Relaxed structures from a DFT study of NH2 on S's site in free-standing monolayer 2H-WS2

They can include metastable forms and reference structures, such as a clean host or a free molecule. Learned potentials proposed many of the starting structures, and made any amorphous part.

A slab (H2NS71W36, charge +1), relaxed in HSE06:
110
Lattice="18.9535 0 0 -9.4768 16.4142 0 0 0 19" pbc="T T F"
S -0.009 1.818 7.639
S 3.154 1.839 7.651
S 6.311 1.827 7.67
S 9.472 1.824 7.671
S 12.633 1.825 7.671
S 15.793 1.831 7.666
S -1.593 4.543 7.662
S 1.59 4.547 7.65
S 4.737 4.558 7.67
S 7.894 4.559 7.673
S 11.052 4.559 7.674
S 14.209 4.558 7.674
S -3.167 7.286 7.672
S -0.006 7.286 7.664
S 3.158 7.288 7.669
S 6.316 7.292 7.673
S 9.473 7.293 7.675
S 12.63 7.292 7.675
S -4.746 10.026 7.673
S -1.587 10.025 7.668
S 1.575 10.025 7.667
S 4.736 10.026 7.671
S 7.895 10.027 7.674
S 11.051 10.027 7.675
S -6.33 12.764 7.672
S -3.168 12.763 7.668
S -0.006 12.763 7.667
S 3.156 12.763 7.668
S 6.318 12.763 7.67
S 9.472 12.761 7.673
S -7.918 15.499 7.661
S -4.749 15.501 7.664
S -1.587 15.502 7.667
S 1.575 15.501 7.668
S 4.736 15.501 7.666
S 7.903 15.497 7.665
W -0.002 0.014 9.215
W 3.139 0.006 9.214
W 6.308 0 9.224
W 12.634 -0.001 9.226
W 15.797 0.001 9.22
W -1.568 2.727 9.215
W 1.564 2.727 9.179
W 4.729 2.736 9.229
W 7.891 2.735 9.23
W 11.052 2.734 9.231
W 14.213 2.736 9.231
W -0.005 5.451 9.214
W 3.155 5.463 9.229
W 6.314 5.469 9.233
W 9.473 5.469 9.234
W 12.631 5.469 9.234
W 15.794 5.46 9.232
W -1.585 8.198 9.225
W 1.575 8.198 9.224
W 4.735 8.202 9.23
W 7.893 8.204 9.234
W 11.052 8.204 9.235
W 14.21 8.201 9.232
W -3.165 10.939 9.227
W -0.006 10.937 9.224
W 3.155 10.938 9.226
W 6.315 10.94 9.23
W 9.473 10.94 9.234
W 12.629 10.941 9.232
W -4.749 13.678 9.225
W -1.587 13.676 9.224
W 1.575 13.676 9.225
W 4.737 13.677 9.226
W 7.896 13.676 9.23
W 11.046 13.683 9.232
W -0.006 16.412 9.226
N -0.148 1.738 10.519
S 3.131 1.819 10.769
S 6.309 1.82 10.785
S 9.471 1.82 10.787
S 12.633 1.82 10.787
S 15.801 1.821 10.781
S -1.571 4.536 10.784
S 1.562 4.538 10.768
S 4.733 4.556 10.79
S 7.893 4.556 10.791
S 11.052 4.555 10.792
S 14.212 4.556 10.792
S -3.16 7.287 10.788
S -0.004 7.278 10.777
S 3.152 7.289 10.785
S 6.313 7.293 10.791
S 9.472 7.292 10.793
S 12.632 7.292 10.793
S -4.742 10.028 10.789
S -1.584 10.024 10.783
S 1.573 10.024 10.782
S 4.732 10.028 10.787
S 7.892 10.029 10.792
S 11.052 10.029 10.793
S -6.325 12.769 10.788
S -3.167 12.766 10.783
S -0.006 12.763 10.782
S 3.155 12.764 10.783
S 6.313 12.766 10.787
S 9.472 12.765 10.791
S -7.913 15.521 10.783
S -4.755 15.507 10.777
S -1.589 15.5 10.782
S 1.575 15.499 10.783
S 4.739 15.502 10.781
S 7.899 15.509 10.781
H 0.652 2.201 11.014
H -0.648 1.448 11.361

A slab (H2NS71W36, net moment 1 μB), relaxed in HSE06:
110
Lattice="18.9535 0 0 -9.4768 16.4142 0 0 0 19" pbc="T T F"
S 0 1.731 7.623
S 3.169 1.816 7.73
S 15.785 1.815 7.73
S 0 7.401 7.717
S -7.883 15.455 7.737
S 7.883 15.455 7.737
S 6.314 1.832 7.789
S 9.477 1.833 7.797
S 12.64 1.832 7.789
S -1.575 4.571 7.751
S 1.576 4.571 7.751
S 4.731 4.564 7.784
S 7.895 4.561 7.8
S 11.059 4.561 7.8
S 14.224 4.564 7.784
S -3.155 7.306 7.788
S 3.155 7.306 7.788
S 6.314 7.292 7.801
S 9.477 7.289 7.804
S 12.64 7.292 7.801
S -4.737 10.03 7.796
S 4.737 10.03 7.796
S 7.896 10.017 7.799
S 11.058 10.017 7.799
S -1.584 10.064 7.791
S 1.584 10.064 7.791
S -6.314 12.749 7.784
S 6.314 12.749 7.784
S 9.477 12.74 7.781
S -3.158 12.776 7.789
S 0 12.787 7.791
S 3.158 12.776 7.789
S -4.729 15.495 7.77
S -1.578 15.513 7.79
S 1.578 15.513 7.79
S 4.73 15.495 7.77
H 0.001 3.605 9.178
W 6.309 0.005 9.341
W 12.644 0.005 9.341
W 1.535 2.641 9.26
W 17.419 2.641 9.26
W 4.708 2.731 9.331
W 14.245 2.731 9.331
W -3.144 5.471 9.331
W 3.145 5.471 9.331
W 0 5.655 9.309
W -1.567 8.236 9.341
W 1.568 8.236 9.341
W 0 10.968 9.35
W -4.743 13.682 9.341
W -1.582 13.693 9.35
W 1.582 13.693 9.35
W 4.744 13.681 9.341
W 7.899 13.667 9.33
W 11.055 13.667 9.33
W -6.328 16.41 9.304
W 6.328 16.41 9.304
W 9.477 16.393 9.255
W 9.477 0.009 9.352
W 7.891 2.739 9.354
W 11.063 2.739 9.354
W 6.308 5.466 9.354
W 9.477 5.467 9.361
W 12.646 5.466 9.354
W -4.729 8.207 9.354
W 4.73 8.207 9.354
W 7.895 8.2 9.361
W 11.059 8.2 9.361
W 6.318 10.938 9.354
W 9.477 10.932 9.353
W 12.636 10.938 9.354
W -3.163 10.958 9.352
W 3.163 10.958 9.352
N 0 1.722 10.365
S -1.534 4.512 10.847
S 1.535 4.512 10.846
S 3.097 1.811 10.872
S 6.291 1.828 10.898
S 9.477 1.829 10.911
S 12.663 1.828 10.898
S 15.857 1.81 10.872
S 4.707 4.551 10.896
S 7.888 4.557 10.915
S 11.066 4.557 10.915
S 14.247 4.551 10.896
S -3.141 7.288 10.898
S 3.141 7.288 10.898
S 6.306 7.288 10.913
S 9.477 7.289 10.92
S 12.648 7.288 10.913
S 0 7.366 10.943
S -4.734 10.032 10.912
S 4.735 10.032 10.912
S 7.896 10.027 10.915
S 11.058 10.027 10.915
S -1.582 10.054 10.906
S 1.582 10.054 10.906
S -6.323 12.772 10.901
S -3.165 12.783 10.907
S 0 12.787 10.91
S 3.166 12.783 10.907
S 6.323 12.772 10.901
S 9.477 12.767 10.897
S -7.921 15.521 10.86
S -4.76 15.513 10.887
S -1.588 15.516 10.906
S 1.588 15.516 10.906
S 4.761 15.513 10.887
S 7.921 15.521 10.859
H 0.001 1.727 11.377

A slab (H2NS71W36, charge +1), relaxed in rev-vdW-DF2:
110
Lattice="19.0394 0 0 -9.5197 16.4886 0 0 0 19" pbc="T T F"
S 0 1.794 7.608
S 3.193 1.829 7.713
S 15.846 1.83 7.714
S -1.63 4.605 7.704
S 1.63 4.604 7.704
S 0 7.352 7.739
S -7.928 15.549 7.719
S 7.927 15.549 7.719
S -4.751 15.564 7.747
S 4.751 15.565 7.748
S 6.351 1.835 7.763
S 9.52 1.835 7.774
S 12.689 1.835 7.764
S 4.777 4.585 7.757
S 7.938 4.582 7.775
S 11.102 4.582 7.776
S 14.263 4.585 7.758
S -3.185 7.337 7.761
S 3.185 7.337 7.76
S 6.353 7.33 7.775
S 9.52 7.328 7.78
S 12.687 7.33 7.776
S -4.765 10.077 7.773
S -1.59 10.08 7.767
S 1.59 10.081 7.767
S 4.765 10.077 7.772
S 7.935 10.073 7.775
S 11.105 10.073 7.776
S -6.348 12.816 7.762
S -3.173 12.822 7.767
S 0 12.825 7.769
S 3.173 12.822 7.767
S 6.348 12.817 7.762
S 9.52 12.813 7.759
S -1.584 15.573 7.767
S 1.585 15.573 7.767
H 0 3.685 9.159
W 0 0.02 9.256
W 3.165 0.001 9.3
W 6.341 0.001 9.335
W 9.52 0.001 9.346
W 12.699 0.001 9.336
W 15.875 0.001 9.301
W 1.572 2.704 9.257
W 4.746 2.747 9.325
W 7.93 2.749 9.348
W 11.11 2.749 9.349
W 14.294 2.747 9.326
W 17.467 2.704 9.257
W 0 5.522 9.298
W 3.183 5.495 9.324
W 6.349 5.495 9.348
W 12.691 5.496 9.349
W 15.856 5.495 9.325
W -1.588 8.24 9.335
W 1.588 8.24 9.334
W 4.762 8.245 9.348
W 14.277 8.245 9.349
W -3.177 10.992 9.346
W 0 10.991 9.343
W 3.177 10.992 9.346
W 6.35 10.994 9.349
W 9.52 10.993 9.348
W 12.69 10.995 9.349
W -7.938 13.746 9.326
W -4.765 13.741 9.335
W -1.588 13.741 9.343
W 1.588 13.741 9.344
W 4.765 13.741 9.336
W 7.938 13.747 9.327
W 9.52 5.496 9.356
W 7.934 8.245 9.356
W 11.105 8.245 9.356
N 0 1.797 10.366
S 3.12 1.826 10.878
S 6.328 1.832 10.912
S 9.52 1.831 10.923
S 12.712 1.832 10.913
S 15.92 1.826 10.879
S -1.582 4.543 10.88
S 1.583 4.543 10.879
S 4.751 4.572 10.91
S 7.93 4.577 10.928
S 11.109 4.577 10.929
S 14.288 4.572 10.911
S -3.17 7.318 10.914
S 0 7.317 10.905
S 3.17 7.318 10.913
S 6.344 7.326 10.928
S 9.519 7.328 10.933
S 12.695 7.327 10.928
S -4.761 10.079 10.925
S -1.587 10.071 10.916
S 1.587 10.07 10.916
S 4.761 10.078 10.924
S 7.934 10.081 10.928
S 11.105 10.082 10.929
S -6.356 12.838 10.914
S -3.179 12.828 10.917
S 0 12.824 10.919
S 3.179 12.828 10.917
S 6.356 12.838 10.914
S 9.52 12.839 10.911
S -7.962 15.614 10.873
S -4.78 15.582 10.899
S -1.594 15.575 10.917
S 1.594 15.575 10.917
S 4.78 15.582 10.9
S 7.962 15.614 10.874
H -0.002 1.805 11.392

A slab (H2NS71W36, net moment 1 μB), relaxed in rev-vdW-DF2:
110
Lattice="19.0394 0 0 -9.5197 16.4886 0 0 0 19" pbc="T T F"
S 3.228 1.813 7.512
S 1.597 4.636 7.512
S -0.012 1.825 7.622
S 6.368 1.828 7.574
S 9.529 1.831 7.595
S 12.697 1.832 7.608
S 15.876 1.835 7.632
S -1.597 4.539 7.627
S 4.779 4.591 7.563
S 7.949 4.584 7.587
S 11.118 4.583 7.607
S 14.288 4.579 7.623
S -3.173 7.312 7.624
S -0.011 7.325 7.599
S 3.181 7.349 7.574
S 6.358 7.34 7.587
S 9.531 7.335 7.605
S 12.7 7.329 7.619
S -4.763 10.074 7.623
S -1.595 10.072 7.612
S 1.581 10.079 7.596
S 4.763 10.085 7.595
S 7.941 10.085 7.607
S 11.11 10.082 7.619
S -6.36 12.832 7.624
S -3.181 12.82 7.612
S -0.006 12.821 7.603
S 3.171 12.825 7.601
S 6.348 12.829 7.608
S 9.523 12.832 7.623
S -7.974 15.584 7.627
S -4.768 15.565 7.599
S -1.587 15.567 7.596
S 1.586 15.57 7.601
S 4.761 15.573 7.609
S 7.94 15.579 7.632
W 1.657 2.788 9.01
W 4.772 2.749 9.13
W 3.18 5.506 9.13
W 3.16 0.018 9.158
W 6.345 0.005 9.163
W 9.517 -0.001 9.172
W 19.014 0.027 9.23
W 7.937 2.75 9.162
W 11.106 2.747 9.179
W 14.271 2.747 9.194
W 17.464 2.714 9.23
W -3.163 5.48 9.205
W 0.009 5.476 9.158
W 6.355 5.501 9.152
W 9.524 5.498 9.175
W 12.697 5.496 9.193
W -4.757 8.24 9.198
W -1.585 8.239 9.187
W 1.59 8.241 9.163
W 4.763 8.247 9.162
W 7.937 8.248 9.175
W 11.11 8.246 9.19
W -6.348 10.997 9.198
W -3.174 10.992 9.192
W -0.002 10.989 9.179
W 3.171 10.99 9.172
W 6.346 10.992 9.179
W 9.521 10.996 9.193
W -4.764 13.745 9.187
W -1.591 13.74 9.179
W 1.583 13.738 9.177
W 4.755 13.738 9.182
W 7.928 13.734 9.194
W -7.942 13.758 9.205
W 3.169 16.486 9.182
W 6.336 16.483 9.196
N -0.334 1.64 10.666
S 6.337 1.841 10.73
S 9.512 1.832 10.746
S 3.137 1.864 10.688
S 1.596 4.533 10.687
S 4.76 4.58 10.708
S 7.929 4.581 10.738
S 0.015 7.308 10.74
S 3.177 7.316 10.73
S 6.345 7.324 10.738
S 1.588 10.066 10.746
S 4.756 10.07 10.746
S -4.77 15.595 10.74
S -1.594 15.579 10.746
S 12.679 1.826 10.761
S 15.832 1.825 10.777
S -1.553 4.562 10.774
S 11.101 4.578 10.757
S 14.278 4.577 10.774
S -3.164 7.322 10.771
S 9.516 7.326 10.755
S 12.693 7.327 10.77
S -4.758 10.077 10.77
S -1.582 10.073 10.761
S 7.928 10.073 10.757
S 11.105 10.077 10.77
S -6.347 12.836 10.771
S -3.174 12.831 10.761
S -0.003 12.823 10.753
S 3.166 12.818 10.752
S 6.334 12.815 10.761
S 9.516 12.825 10.774
S 7.91 15.546 10.777
S -7.933 15.611 10.774
S 1.578 15.57 10.752
S 4.745 15.564 10.764
H 0.49 2.109 11.06
H 18.162 1.329 11.488

A slab (H2NS71W36, charge -1), relaxed in rev-vdW-DF2:
110
Lattice="19.0394 0 0 -9.5197 16.4886 0 0 0 19" pbc="T T F"
S 3.229 1.808 7.448
S -0.031 1.815 7.537
S 6.371 1.826 7.517
S 9.53 1.83 7.547
S 1.593 4.638 7.45
S 4.781 4.593 7.503
S 7.952 4.584 7.537
S -0.013 7.328 7.544
S 6.36 7.343 7.538
S 3.18 7.351 7.518
S 1.58 10.082 7.546
S 4.763 10.086 7.548
S -4.765 15.56 7.542
S -1.584 15.564 7.545
S 12.699 1.829 7.563
S 15.89 1.834 7.605
S -1.594 4.526 7.592
S 11.122 4.583 7.565
S 14.293 4.576 7.584
S -3.17 7.303 7.587
S 9.533 7.337 7.562
S 12.703 7.328 7.581
S -4.765 10.074 7.583
S -1.597 10.071 7.566
S 7.943 10.089 7.565
S 11.111 10.085 7.581
S -6.367 12.84 7.587
S -3.182 12.817 7.566
S -0.006 12.82 7.555
S 3.172 12.826 7.555
S 6.347 12.831 7.564
S 9.523 12.839 7.585
S -7.984 15.594 7.591
S 1.588 15.569 7.555
S 4.764 15.575 7.568
S 7.948 15.592 7.606
W 1.629 2.769 8.924
W 3.174 0.03 9.096
W 6.346 0.003 9.107
W 4.769 2.747 9.064
W 7.935 2.748 9.11
W 11.105 2.744 9.134
W 0.024 5.479 9.098
W 3.177 5.503 9.064
W 6.353 5.5 9.097
W 9.524 5.497 9.129
W -1.581 8.238 9.141
W 1.589 8.241 9.108
W 4.76 8.245 9.111
W 7.936 8.248 9.129
W 11.111 8.247 9.149
W -3.173 10.992 9.148
W -0.002 10.989 9.131
W 3.17 10.99 9.124
W 6.342 10.993 9.134
W -4.762 13.749 9.14
W -1.59 13.74 9.13
W 1.581 13.737 9.129
W 4.753 13.738 9.139
W -0.004 16.486 9.123
W 3.168 16.484 9.138
W -0.032 0.077 9.212
W -1.539 2.683 9.211
W 14.267 2.745 9.153
W 12.7 5.493 9.152
W 15.879 5.469 9.168
W -4.753 8.239 9.158
W -6.348 11.001 9.158
W 9.52 11.001 9.153
W 7.924 13.732 9.153
W -7.95 13.766 9.168
W 6.331 16.48 9.162
S 3.113 1.874 10.619
S 1.593 4.503 10.618
S 4.752 4.575 10.645
N -0.415 1.594 10.735
S 6.327 1.841 10.673
S 9.507 1.831 10.697
S 12.674 1.823 10.719
S 15.827 1.825 10.738
S -1.53 4.558 10.733
S 7.923 4.579 10.687
S 11.1 4.575 10.712
S 14.28 4.572 10.736
S -3.156 7.317 10.727
S 0.021 7.303 10.687
S 3.172 7.306 10.673
S 6.34 7.32 10.687
S 9.514 7.325 10.71
S 12.695 7.326 10.728
S -4.756 10.079 10.728
S -1.579 10.072 10.716
S 1.588 10.063 10.696
S 4.752 10.066 10.698
S 7.926 10.073 10.713
S 11.105 10.079 10.728
S -6.347 12.845 10.727
S -3.172 12.833 10.716
S -0.004 12.822 10.705
S 3.163 12.815 10.705
S 6.329 12.813 10.719
S 9.513 12.83 10.736
S 7.908 15.543 10.737
S -7.923 15.635 10.732
S -4.77 15.603 10.686
S -1.597 15.58 10.695
S 1.574 15.568 10.705
S 4.739 15.561 10.725
H 0.414 2.072 11.089
H 18.069 1.273 11.552
